Relaxed surfaces of Mo3Zn (Pm-3n)

Miller indices refer to the conventional cell with roughly a = 5.0 Å. A slab's termination, or an adsorbate's site, needn't be the most stable one. Unless it was free, the lattice is the bulk crystal's, which may come from another functional.

A (100) slab with N added as an adsorbate (24 Mo, 1 N and 8 Zn atoms), relaxed in RPBE with the first 17 atoms held:
33
Lattice="7.0465 0 0 0 7.0465 0 0 0 24.5452" pbc="T T F"
Mo 1.762 1.762 6.23
Zn 3.615 3.615 7.084
Zn 6.955 6.955 7.084
Mo 4.327 0.969 7.466
Mo 6.243 2.554 7.466
Mo 0.969 4.327 7.466
Mo 2.554 6.243 7.466
Mo 1.762 1.762 8.526
Mo 5.285 5.285 8.482
Mo 6.179 0.874 9.732
Mo 4.391 2.649 9.732
Mo 2.649 4.391 9.732
Mo 0.874 6.179 9.732
Zn 3.518 0.006 9.86
Zn 0.006 3.518 9.86
Mo 5.285 5.285 10.927
Mo 1.762 1.762 11.119
Zn 3.531 3.531 12.175
Zn 7.04 7.04 12.217
Mo 4.408 0.865 12.288
Mo 6.177 2.664 12.31
Mo 0.864 4.408 12.288
Mo 2.664 6.177 12.309
Mo 5.3 5.3 13.506
Mo 1.727 1.726 13.569
Mo 4.425 2.714 14.566
Mo 2.714 4.425 14.565
Mo 6.093 0.869 14.66
Mo 0.871 6.093 14.659
Zn 3.474 0.045 14.912
Zn 0.045 3.473 14.912
Mo 5.321 5.32 15.923
N 6.64 6.638 16.145

A (100) slab with O added as an adsorbate (24 Mo, 1 O and 8 Zn atoms), relaxed in RPBE with the first 17 atoms held:
33
Lattice="7.0465 0 0 0 7.0465 0 0 0 24.5452" pbc="T T F"
Mo 1.762 1.762 6.23
Zn 3.615 3.615 7.084
Zn 6.955 6.955 7.084
Mo 4.327 0.969 7.466
Mo 6.243 2.554 7.466
Mo 0.969 4.327 7.466
Mo 2.554 6.243 7.466
Mo 1.762 1.762 8.526
Mo 5.285 5.285 8.482
Mo 6.179 0.874 9.732
Mo 4.391 2.649 9.732
Mo 2.649 4.391 9.732
Mo 0.874 6.179 9.732
Zn 3.518 0.006 9.86
Zn 0.006 3.518 9.86
Mo 5.285 5.285 10.927
Mo 1.762 1.762 11.119
Zn 3.527 3.531 12.185
Zn 7.039 7.042 12.223
Mo 4.406 0.866 12.298
Mo 6.169 2.655 12.297
Mo 0.862 4.411 12.298
Mo 2.651 6.172 12.295
Mo 5.293 5.3 13.506
Mo 1.729 1.735 13.563
Mo 4.441 2.701 14.577
Mo 2.695 4.446 14.578
Mo 0.852 6.065 14.65
Mo 6.059 0.858 14.65
Zn 3.438 0.055 14.909
Zn 0.05 3.445 14.91
Mo 5.26 5.266 15.854
O 6.651 6.656 16.197

A (100) slab (24 Mo and 8 Zn atoms), relaxed in RPBE with the first 17 atoms held:
32
Lattice="7.0465 0 0 0 7.0465 0 0 0 24.5452" pbc="T T F"
Mo 1.762 1.762 6.23
Zn 3.615 3.615 7.084
Zn 6.955 6.955 7.084
Mo 4.327 0.969 7.466
Mo 6.243 2.554 7.466
Mo 0.969 4.327 7.466
Mo 2.554 6.243 7.466
Mo 1.762 1.762 8.526
Mo 5.285 5.285 8.482
Mo 6.179 0.874 9.732
Mo 4.391 2.649 9.732
Mo 2.649 4.391 9.732
Mo 0.874 6.179 9.732
Zn 3.518 0.006 9.86
Zn 0.006 3.518 9.86
Mo 5.285 5.285 10.927
Mo 1.762 1.762 11.119
Zn 3.53 3.53 12.186
Zn 7.04 7.04 12.185
Mo 4.397 0.868 12.312
Mo 6.172 2.655 12.312
Mo 0.868 4.397 12.312
Mo 2.655 6.172 12.312
Mo 5.285 5.285 13.518
Mo 1.761 1.761 13.563
Mo 6.079 0.806 14.579
Mo 4.49 2.716 14.579
Mo 2.716 4.489 14.579
Mo 0.806 6.079 14.579
Zn 3.434 0.088 14.956
Zn 0.088 3.434 14.957
Mo 5.276 5.276 15.816
